Relaxed structures: Fm-3m MgO(100) on P-3m1 SrZn2As2(10-11)

8 cells of MgO(100) on 2 of SrZn2As2(10-11), with [001] along [1-210]; the film is strained by +0.4% and −3.1% in the plane and +1.0% along its normal. The learned potential PET-MAD placed the film on the substrate, for up to three pairs of terminations. DFT then relaxed up to 6 Å on each side of the interface, with the rest of the substrate held and the rest of the film rigid, and the same atoms of each slab alone.

The interface (28 As, 72 Mg, 72 O, 14 Sr and 28 Zn atoms), relaxed in r2SCAN+rVV10:
214
Lattice="4.2022 0 0 0 16.2186 0 0 0 53.76" pbc="T T F"
Zn 4.199 2.88 6.891
Zn 2.098 10.989 6.891
As 2.097 4.111 7.046
As 4.198 12.22 7.046
Sr 4.194 6.382 7.229
Sr 2.092 14.491 7.229
As 4.194 0.538 7.427
As 2.093 8.647 7.427
Zn 2.095 1.651 8.35
Zn 4.196 9.76 8.35
Zn 2.102 4.517 9.565
Zn 0.001 12.626 9.565
As 4.2 5.735 10.302
As 2.099 13.845 10.302
Sr 2.096 8.035 10.535
Sr 4.197 16.145 10.535
As 2.098 2.232 10.77
As 4.199 10.341 10.77
Zn 0 3.435 11.484
Zn 2.101 11.545 11.484
Zn 0 6.194 12.814
Zn 2.101 14.303 12.814
As 2.101 7.382 13.575
As 0 15.491 13.575
Sr 2.101 1.577 13.775
Sr 0 9.686 13.775
As 0 3.88 13.976
As 2.101 11.99 13.976
Zn 2.101 5.069 14.737
Zn 0 13.178 14.737
Zn 2.101 7.827 16.066
Zn 0 15.936 16.066
As 2.101 0.906 16.827
As 0 9.015 16.827
Sr 0 3.21 17.027
Sr 2.101 11.319 17.027
As 2.101 5.514 17.228
As 0 13.623 17.228
Zn 0 6.702 17.989
Zn 2.101 14.811 17.989
Zn 2.101 1.351 19.319
Zn 0 9.46 19.319
As 0 2.539 20.079
As 2.101 10.648 20.079
Sr 2.101 4.843 20.28
Sr 0 12.952 20.28
As 0 7.147 20.48
As 2.101 15.256 20.48
Zn 0 0.226 21.241
Zn 2.101 8.335 21.241
Zn 0 2.984 22.571
Zn 2.101 11.093 22.571
As 2.102 4.186 23.297
As 0 12.29 23.292
Sr 0.001 6.452 23.544
Sr 2.102 14.646 23.512
As 2.102 8.757 23.715
As 0.001 0.699 23.773
Zn 0.001 9.942 24.41
Zn 2.103 1.91 24.512
Zn 0.002 12.96 25.676
Zn 2.103 4.693 25.771
As 2.103 13.991 26.626
As 0.002 5.834 26.661
Sr 2.102 8.13 26.788
Sr 0.003 0.038 26.937
As 0.001 10.392 26.884
Zn 2.102 11.598 26.867
As 2.105 2.335 27.006
Zn 0.004 3.545 27.563
O 0.008 15.906 29.687
O 0.008 3.714 29.795
Mg 0.008 5.8 29.798
Mg 2.109 3.718 29.93
Mg 0.009 9.837 29.901
Mg 0.008 1.692 30.024
O 2.109 5.765 29.955
O 0.009 7.806 29.962
O 2.109 9.799 29.963
Mg 2.11 11.85 30.032
O 0.009 11.855 30.028
Mg 0.009 13.846 29.972
Mg 2.109 15.879 29.989
O 2.11 1.681 30.086
Mg 2.11 7.787 30.117
O 2.11 13.879 30.064
O 0.009 1.7 32.102
Mg 2.11 1.707 32.114
Mg 0.008 3.747 32.101
O 2.11 3.731 32.077
O 0.009 5.747 32.079
Mg 2.11 5.747 32.071
Mg 0.009 7.782 32.103
O 2.11 7.779 32.131
O 0.009 9.806 32.116
Mg 2.11 9.819 32.108
Mg 0.009 11.836 32.106
O 2.11 11.837 32.135
O 0.009 13.896 32.118
Mg 2.11 13.863 32.114
O 2.11 15.898 32.11
Mg 0.009 15.892 32.159
Mg 0.009 1.71 34.234
O 2.11 1.706 34.225
O 0.009 3.728 34.215
Mg 2.11 3.737 34.223
Mg 0.009 5.76 34.215
O 2.11 5.751 34.221
O 0.009 7.778 34.228
Mg 2.11 7.781 34.229
Mg 0.009 9.809 34.221
O 2.11 9.808 34.234
O 0.009 11.842 34.232
Mg 2.11 11.835 34.23
Mg 0.009 13.861 34.232
O 2.11 13.872 34.235
O 0.009 15.902 34.234
Mg 2.11 15.893 34.238
O 0.009 1.702 36.345
Mg 2.11 1.702 36.345
Mg 0.009 3.73 36.345
O 2.11 3.73 36.345
O 0.009 5.757 36.345
Mg 2.11 5.757 36.345
Mg 0.009 7.784 36.345
O 2.11 7.784 36.345
O 0.009 9.812 36.345
Mg 2.11 9.812 36.345
Mg 0.009 11.839 36.345
O 2.11 11.839 36.345
O 0.009 13.866 36.345
Mg 2.11 13.866 36.345
Mg 0.009 15.893 36.345
O 2.11 15.893 36.345
Mg 0.009 1.702 38.459
O 2.11 1.702 38.459
O 0.009 3.73 38.459
Mg 2.11 3.73 38.459
Mg 0.009 5.757 38.459
O 2.11 5.757 38.459
O 0.009 7.784 38.459
Mg 2.11 7.784 38.459
Mg 0.009 9.812 38.459
O 2.11 9.812 38.459
O 0.009 11.839 38.459
Mg 2.11 11.839 38.459
Mg 0.009 13.866 38.459
O 2.11 13.866 38.459
O 0.009 15.893 38.459
Mg 2.11 15.893 38.459
O 0.009 1.702 40.573
Mg 2.11 1.702 40.573
Mg 0.009 3.73 40.573
O 2.11 3.73 40.573
O 0.009 5.757 40.573
Mg 2.11 5.757 40.573
Mg 0.009 7.784 40.573
O 2.11 7.784 40.573
O 0.009 9.812 40.573
Mg 2.11 9.812 40.573
Mg 0.009 11.839 40.573
O 2.11 11.839 40.573
O 0.009 13.866 40.573
Mg 2.11 13.866 40.573
Mg 0.009 15.893 40.573
O 2.11 15.893 40.573
Mg 0.007 1.701 42.69
O 2.109 1.701 42.671
O 0.008 3.728 42.671
Mg 2.108 3.728 42.69
Mg 0.007 5.755 42.69
O 2.109 5.755 42.671
O 0.008 7.783 42.671
Mg 2.108 7.783 42.69
Mg 0.007 9.81 42.69
O 2.109 9.81 42.671
O 0.008 11.838 42.671
Mg 2.108 11.837 42.69
Mg 0.007 13.865 42.69
O 2.109 13.865 42.671
O 0.008 15.892 42.671
Mg 2.108 15.892 42.69
O 0.007 1.7 44.78
Mg 2.109 1.699 44.8
Mg 0.008 3.727 44.8
O 2.108 3.727 44.78
O 0.007 5.754 44.78
Mg 2.109 5.754 44.8
Mg 0.008 7.781 44.8
O 2.108 7.782 44.78
O 0.007 9.809 44.78
Mg 2.109 9.809 44.8
Mg 0.008 11.836 44.8
O 2.108 11.836 44.78
O 0.007 13.864 44.78
Mg 2.109 13.863 44.8
Mg 0.008 15.891 44.8
O 2.108 15.891 44.78
Mg 0.008 1.699 46.904
O 2.109 1.699 46.918
O 0.008 3.726 46.918
Mg 2.109 3.726 46.904
Mg 0.008 5.753 46.904
O 2.109 5.754 46.918
O 0.008 7.781 46.918
Mg 2.109 7.781 46.904
Mg 0.008 9.808 46.904
O 2.109 9.808 46.918
O 0.008 11.836 46.918
Mg 2.109 11.835 46.904
Mg 0.008 13.863 46.904
O 2.109 13.863 46.918
O 0.008 15.89 46.918
Mg 2.109 15.89 46.904

The strained slab of Fm-3m MgO(100) alone (72 Mg and 72 O atoms), relaxed in r2SCAN+rVV10:
144
Lattice="4.2022 0 0 0 16.2186 0 0 0 30.24" pbc="T T F"
O 2.112 1.696 6.626
O 0.011 3.723 6.626
O 2.112 5.75 6.626
O 0.011 7.778 6.626
O 2.112 9.805 6.626
O 0.011 11.832 6.626
O 2.112 13.86 6.626
O 0.011 15.887 6.626
Mg 0.011 1.696 6.666
Mg 2.112 3.723 6.665
Mg 0.011 5.75 6.665
Mg 2.112 7.778 6.666
Mg 0.011 9.805 6.665
Mg 2.112 11.832 6.665
Mg 0.011 13.86 6.666
Mg 2.112 15.887 6.666
O 0.011 1.696 8.771
Mg 2.112 1.696 8.765
Mg 0.011 3.723 8.765
O 2.112 3.723 8.771
O 0.011 5.75 8.771
Mg 2.112 5.75 8.765
Mg 0.011 7.778 8.765
O 2.112 7.778 8.771
O 0.011 9.805 8.771
Mg 2.112 9.805 8.765
Mg 0.011 11.832 8.765
O 2.112 11.832 8.771
O 0.011 13.86 8.771
Mg 2.112 13.86 8.765
Mg 0.011 15.887 8.765
O 2.112 15.887 8.771
Mg 0.011 1.696 10.888
O 2.112 1.696 10.887
O 0.011 3.723 10.887
Mg 2.112 3.723 10.888
Mg 0.011 5.751 10.888
O 2.112 5.751 10.887
O 0.011 7.778 10.887
Mg 2.112 7.778 10.888
Mg 0.011 9.805 10.888
O 2.112 9.805 10.887
O 0.011 11.833 10.887
Mg 2.112 11.833 10.888
Mg 0.011 13.86 10.888
O 2.112 13.86 10.887
O 0.011 15.887 10.887
Mg 2.112 15.887 10.888
O 0.011 1.696 13.006
Mg 2.112 1.696 13.006
Mg 0.011 3.724 13.006
O 2.112 3.724 13.006
O 0.011 5.751 13.006
Mg 2.112 5.751 13.006
Mg 0.011 7.778 13.006
O 2.112 7.778 13.006
O 0.011 9.805 13.006
Mg 2.112 9.805 13.006
Mg 0.011 11.833 13.006
O 2.112 11.833 13.006
O 0.011 13.86 13.006
Mg 2.112 13.86 13.006
Mg 0.011 15.887 13.006
O 2.112 15.887 13.006
Mg 0.011 1.696 15.12
O 2.112 1.696 15.12
O 0.011 3.724 15.12
Mg 2.112 3.724 15.12
Mg 0.011 5.751 15.12
O 2.112 5.751 15.12
O 0.011 7.778 15.12
Mg 2.112 7.778 15.12
Mg 0.011 9.805 15.12
O 2.112 9.805 15.12
O 0.011 11.833 15.12
Mg 2.112 11.833 15.12
Mg 0.011 13.86 15.12
O 2.112 13.86 15.12
O 0.011 15.887 15.12
Mg 2.112 15.887 15.12
O 0.011 1.696 17.234
Mg 2.112 1.696 17.234
Mg 0.011 3.724 17.234
O 2.112 3.724 17.234
O 0.011 5.751 17.234
Mg 2.112 5.751 17.234
Mg 0.011 7.778 17.234
O 2.112 7.778 17.234
O 0.011 9.805 17.234
Mg 2.112 9.805 17.234
Mg 0.011 11.833 17.234
O 2.112 11.833 17.234
O 0.011 13.86 17.234
Mg 2.112 13.86 17.234
Mg 0.011 15.887 17.234
O 2.112 15.887 17.234
O 2.111 1.695 19.332
O 0.009 3.722 19.332
O 2.111 5.749 19.332
O 0.009 7.777 19.332
O 2.111 9.804 19.332
O 0.009 11.831 19.332
O 2.111 13.859 19.332
O 0.009 15.886 19.332
Mg 0.009 1.694 19.351
Mg 2.11 3.722 19.351
Mg 0.009 5.749 19.351
Mg 2.11 7.777 19.351
Mg 0.009 9.804 19.351
Mg 2.11 11.831 19.351
Mg 0.009 13.858 19.351
Mg 2.11 15.886 19.351
O 0.009 1.694 21.441
O 2.11 3.721 21.441
O 0.009 5.748 21.441
O 2.11 7.776 21.441
O 0.009 9.803 21.441
O 2.11 11.83 21.441
O 0.009 13.858 21.441
O 2.11 15.885 21.441
Mg 2.111 1.693 21.46
Mg 0.01 3.72 21.46
Mg 2.111 5.748 21.46
Mg 0.01 7.775 21.46
Mg 2.111 9.803 21.46
Mg 0.01 11.83 21.46
Mg 2.111 13.857 21.46
Mg 0.01 15.884 21.46
Mg 0.01 1.693 23.565
O 2.111 1.693 23.579
O 0.01 3.72 23.579
Mg 2.111 3.72 23.565
Mg 0.01 5.747 23.565
O 2.111 5.748 23.579
O 0.01 7.775 23.579
Mg 2.111 7.775 23.565
Mg 0.01 9.802 23.565
O 2.111 9.802 23.579
O 0.01 11.83 23.579
Mg 2.111 11.829 23.565
Mg 0.01 13.856 23.565
O 2.111 13.857 23.579
O 0.01 15.884 23.579
Mg 2.111 15.884 23.565
